Relaxed structures from a DFT study of the aqueous equilibrium [Sr(H2O)9]²⁺ + C2H4O7P2⁴⁻ ⇌ [Sr(C2H4O7P2)(H2O)5]²⁻ + 4 H2O; ligand, in any protonation state: 1-hydroxyethane-1,1-diphosphonate

They can include metastable forms and fragments. Learned potentials proposed many of the starting structures.

A dissolved species (2 C, 12 H, 11 O, 2 P and 1 Sr atoms, charge -2, singlet), relaxed in B3LYP-D4 in a continuum of water:
28
pbc="F F F"
Sr 1.118 -0.735 -0.348
O -3.271 1.323 -1.528
P -2.186 0.682 -0.716
O -2.758 -0.723 -0.155
O -0.854 0.431 -1.399
C -1.828 1.63 0.826
C -1.362 3.049 0.487
O -3.052 1.688 1.59
P -0.556 0.712 1.856
O -0.737 -0.792 1.52
O -0.887 1.081 3.289
O 0.833 1.128 1.355
H -1.086 3.59 1.405
H -2.174 3.602 -0.01
H -0.489 3.036 -0.181
O 0.239 -3.114 -1.179
O 2.214 -2.941 0.466
O 2.095 -0.134 -2.653
O 3.743 -0.891 0.174
H -2.101 -1.029 0.537
H -2.785 1.685 2.528
H 0.475 -3.476 -2.046
H 1.015 -3.323 -0.562
H 2.105 -3.314 1.351
H 2.943 -0.44 -3.011
H 1.555 0.087 -3.428
H 4.411 -0.991 -0.52
H 3.378 -1.82 0.353

A dissolved species (2 C, 12 H, 11 O, 2 P and 1 Sr atoms, charge -2, singlet), relaxed in B3LYP-D4 in a continuum of water:
28
pbc="F F F"
Sr -0.122 -0.258 -1.674
O 2.017 -1.935 2.483
P 0.909 -1.238 1.749
O -0.494 -1.819 2.296
O 0.943 -1.346 0.233
C 0.808 0.562 2.197
C 0.849 0.736 3.713
O 1.974 1.216 1.651
P -0.713 1.355 1.437
O -0.306 1.551 -0.036
O -1.007 2.65 2.161
O -1.843 0.306 1.571
H -0.016 0.252 4.187
H 1.765 0.288 4.129
H 0.832 1.805 3.969
O -0.941 1.24 -3.754
O -2.43 -0.874 -0.723
O 1.383 0.108 -3.643
O 0.257 -2.222 -3.463
H 0.819 -1.462 -3.807
H 2.266 0.396 -3.907
H -0.01 0.947 -4.003
H -3.27 -0.576 -1.1
H 1.781 1.417 0.719
H -1.206 -1.147 2.063
H -2.348 -0.421 0.169
H -0.373 -2.434 -4.168
H -1.525 0.901 -4.448

A dissolved species (2 C, 10 H, 10 O, 2 P and 1 Sr atoms, charge -2, singlet), relaxed in B3LYP-D4 in a continuum of water:
25
pbc="F F F"
Sr 0.784 0.805 -1.673
O -1.349 1.432 -0.52
P -0.967 1.026 0.919
O 0.575 1.057 1.017
O -1.683 1.83 1.989
C -1.42 -0.766 1.148
C -1.23 -1.174 2.615
O -2.824 -0.884 0.798
P -0.493 -1.957 0.037
O 0.9 -2.194 0.64
O -1.386 -3.195 0.032
O -0.366 -1.315 -1.359
H -0.201 -0.989 2.952
H -1.447 -2.246 2.752
H -1.914 -0.6 3.258
O 0.877 1.49 -4.124
O 2.613 -0.787 -0.797
O 2.042 2.733 -0.402
H 1.792 3.669 -0.445
H 3.326 -0.45 -0.235
H 0.145 1.458 -4.761
H -2.968 -1.825 0.593
H 2.044 -1.368 -0.197
H 1.536 2.346 0.363
H 1.614 1.905 -4.6

A dissolved species (2 C, 14 H, 12 O, 2 P and 1 Sr atoms, charge -2, singlet), relaxed in B3LYP-D4 in a continuum of water:
31
pbc="F F F"
Sr 0.32 0.962 -0.764
O -0.288 1.242 1.61
P -0.665 0.058 2.524
O -2.098 0.189 3.042
O 0.359 -0.188 3.628
C -0.638 -1.451 1.412
C -1.428 -2.609 2.023
O -1.294 -1.01 0.178
P 1.062 -2.024 0.886
O 1.816 -0.753 0.447
O 0.775 -2.897 -0.355
O 1.726 -2.775 2.024
H -2.481 -2.323 2.162
H -1.015 -2.888 3.003
H -1.392 -3.497 1.372
O -0.021 3.561 -0.638
O 0.65 -1.143 -2.36
O -1.986 1.13 -1.985
O 2.788 1.676 0.193
O 1.295 1.959 -2.991
H -1.27 -1.763 -0.437
H -0.482 3.926 0.132
H -0.299 4.114 -1.384
H -0.057 -1.393 -2.973
H 0.698 -1.886 -1.685
H -2.756 0.755 -1.53
H -2.311 1.947 -2.394
H 2.765 2.247 0.976
H 2.677 0.755 0.535
H 1.888 2.727 -3.001
H 1.663 1.351 -3.651

A dissolved species (2 C, 18 H, 14 O, 2 P and 1 Sr atoms, charge -2, singlet), relaxed in B3LYP-D4 in a continuum of water:
37
pbc="F F F"
Sr 0.983 -1.48 -0.478
O 0.834 0.931 0.207
P 0.251 1.665 1.418
O 1.203 2.666 2.038
O -0.304 0.636 2.441
C -1.219 2.638 0.772
C -0.904 3.251 -0.596
O -1.461 3.685 1.74
P -2.769 1.633 0.685
O -2.883 1.029 2.176
O -2.606 0.495 -0.307
O -3.939 2.55 0.472
H -0.78 2.476 -1.363
H 0.024 3.842 -0.543
H -1.722 3.92 -0.906
O 1.094 -4.017 -0.526
O 1.172 -2.886 -2.837
O 1.578 -1.373 2.112
O 3.363 -2.827 -0.192
O -1.274 -1.572 0.897
O -0.804 -0.425 -2.076
O 2.616 0.329 -1.639
H -2.287 4.131 1.493
H -1.96 0.762 2.475
H 0.733 -4.854 -0.209
H 2.04 -2.976 -3.258
H 1.152 -3.575 -2.101
H 1.466 -2.139 2.694
H 0.953 -0.686 2.448
H 2.652 -3.535 -0.288
H 3.939 -2.93 -0.963
H -0.988 -0.991 1.634
H -1.891 -0.971 0.414
H -1.497 0.005 -1.51
H -1.29 -0.957 -2.722
H 2.082 0.921 -1.056
H 2.442 0.628 -2.545

A dissolved species (2 C, 16 H, 13 O, 2 P and 1 Sr atoms, charge -2, singlet), relaxed in B3LYP-D4 in a continuum of water:
34
pbc="F F F"
Sr 0.868 -0.391 -0.741
O -0.561 -1.906 2.498
P -1.693 -1.401 1.595
O -2.994 -2.166 1.765
O -1.249 -1.291 0.123
C -2.024 0.382 2.062
C -2.894 0.495 3.312
O -2.748 0.989 0.963
P -0.466 1.359 2.276
O 0.364 1.258 1.014
O 0.203 1.084 3.588
O -1.015 2.892 2.384
H -2.407 0.01 4.169
H -3.862 0.002 3.138
H -3.081 1.548 3.57
O 3.255 -1.189 -1.735
O -0.418 0.872 -2.729
O 1.708 -1.878 1.2
O 2.421 1.651 -1.624
O 0.445 -2 -2.866
O 1.923 0.05 -3.682
H -2.382 0.613 0.143
H -1.429 3.202 1.561
H 3.372 -2.14 -1.877
H 2.964 -0.819 -2.617
H -0.499 1.835 -2.658
H 0.389 0.711 -3.3
H 2.428 -1.578 1.774
H 0.884 -1.917 1.783
H 1.99 2.515 -1.686
H 2.351 1.248 -2.537
H 1.019 -1.374 -3.397
H 0.904 -2.852 -2.883
H 2.235 0.183 -4.587

A dissolved species (2 C, 14 H, 12 O, 2 P and 1 Sr atoms, charge -2, singlet), relaxed in B3LYP-D4 in a continuum of water:
31
pbc="F F F"
Sr 0.318 -0.349 1.16
O 1.009 1.711 -0.218
P 0.097 1.976 -1.432
O 0.746 2.802 -2.527
O -1.251 2.544 -0.939
C -0.363 0.292 -2.1
C -1.134 0.431 -3.413
O -1.231 -0.302 -1.082
P 1.059 -0.918 -2.267
O 1.411 -1.331 -0.822
O 0.529 -2.107 -3.07
O 2.193 -0.174 -2.966
H -1.565 -0.537 -3.709
H -0.472 0.775 -4.221
H -1.955 1.16 -3.312
O -1.52 1.543 1.514
O 2.787 0.771 1.487
O 0.192 0.01 3.754
O 1.543 -2.393 2.267
O -1.732 -1.935 1.519
H -1.974 0.312 -0.948
H -1.507 1.987 0.612
H -2.441 1.286 1.664
H 2.977 1.358 2.233
H 2.391 1.349 0.79
H -0.228 0.809 4.11
H 0.917 -0.186 4.368
H 1.224 -2.839 3.066
H 1.878 -3.105 1.7
H -1.689 -2.735 2.065
H -2.21 -2.204 0.718

A dissolved species (2 C, 10 H, 10 O, 2 P and 1 Sr atoms, charge -2, singlet), relaxed in B3LYP-D4 in a continuum of water:
25
pbc="F F F"
Sr 0.865 0.85 -1.642
O -1.287 1.479 -0.527
P -0.944 1.056 0.917
O 0.595 1.073 1.056
O -1.682 1.853 1.977
C -1.415 -0.735 1.115
C -1.264 -1.161 2.582
O -2.81 -0.84 0.729
P -0.468 -1.92 0.013
O 0.908 -2.174 0.648
O -1.368 -3.152 -0.027
O -0.302 -1.263 -1.37
H -0.242 -0.985 2.947
H -1.491 -2.232 2.701
H -1.961 -0.589 3.213
O 0.748 1.364 -4.132
O 2.66 -0.775 -0.75
O 2.114 2.74 -0.308
H 1.88 3.679 -0.341
H 3.38 -0.464 -0.182
H 0.183 0.913 -4.78
H -2.956 -1.779 0.513
H 2.076 -1.354 -0.164
H 1.583 2.347 0.438
H 1.196 2.069 -4.626

A dissolved species with 12 outer waters (2 C, 38 H, 24 O, 2 P and 1 Sr atoms, charge -2, singlet), relaxed in B3LYP-D4 in a continuum of water:
67
pbc="F F F"
Sr -0.043 1.199 -1.284
O -0.606 1.858 1.179
P -0.779 0.777 2.266
O -2.214 0.752 2.798
O 0.258 0.917 3.375
C -0.524 -0.849 1.376
C -1.116 -2.009 2.177
O -1.248 -0.662 0.127
P 1.245 -1.213 0.903
O 1.751 0.081 0.226
O 1.159 -2.342 -0.16
O 2.05 -1.641 2.111
H -2.204 -1.886 2.273
H -0.681 -2.045 3.185
H -0.917 -2.972 1.685
O -2.091 2.963 -0.629
O 0.93 -0.953 -2.516
O -2.111 0.531 -2.846
O 1.38 3.349 -1.171
O 0.566 1.978 -3.725
H -1.401 -1.539 -0.297
H -1.707 2.716 0.257
H -2.088 3.93 -0.676
H 0.254 -1.388 -3.074
H 1.055 -1.561 -1.745
H -2.948 0.692 -2.341
H -2.179 1.097 -3.631
H 1.447 3.644 -0.231
H 2.304 3.208 -1.488
H 1.38 2.497 -3.822
H 0.619 1.303 -4.419
O 3.889 2.702 -2.101
H 3.815 1.715 -2.037
H 4.016 2.888 -3.044
O 1.434 -1.136 4.712
H 0.908 -0.355 4.419
H 1.735 -1.459 3.829
O -4.445 0.065 1.411
H -3.607 0.314 1.877
H -4.356 0.452 0.516
O 3.707 -2.878 -1.145
H 3.924 -1.966 -1.412
H 2.798 -2.776 -0.777
O -1.303 -3.149 -1.085
H -0.362 -3.016 -0.824
H -1.351 -2.872 -2.025
O 2.702 1.639 2.347
H 1.882 1.404 2.851
H 2.546 1.141 1.512
O -4.12 1.251 -1.166
H -3.529 2.01 -0.932
H -4.929 1.645 -1.526
O -1.413 -1.989 -3.627
H -1.812 -1.107 -3.431
H -1.756 -2.264 -4.49
O 1.336 -4.89 0.812
H 0.727 -5.394 0.253
H 1.264 -3.961 0.478
O -2.842 -0.55 5.051
H -2.83 0.121 5.748
H -2.58 -0.058 4.224
O 1.202 3.843 1.527
H 1.917 3.254 1.858
H 0.447 3.203 1.475
O 3.55 0.007 -1.761
H 2.97 0.018 -0.949
H 2.924 -0.282 -2.449
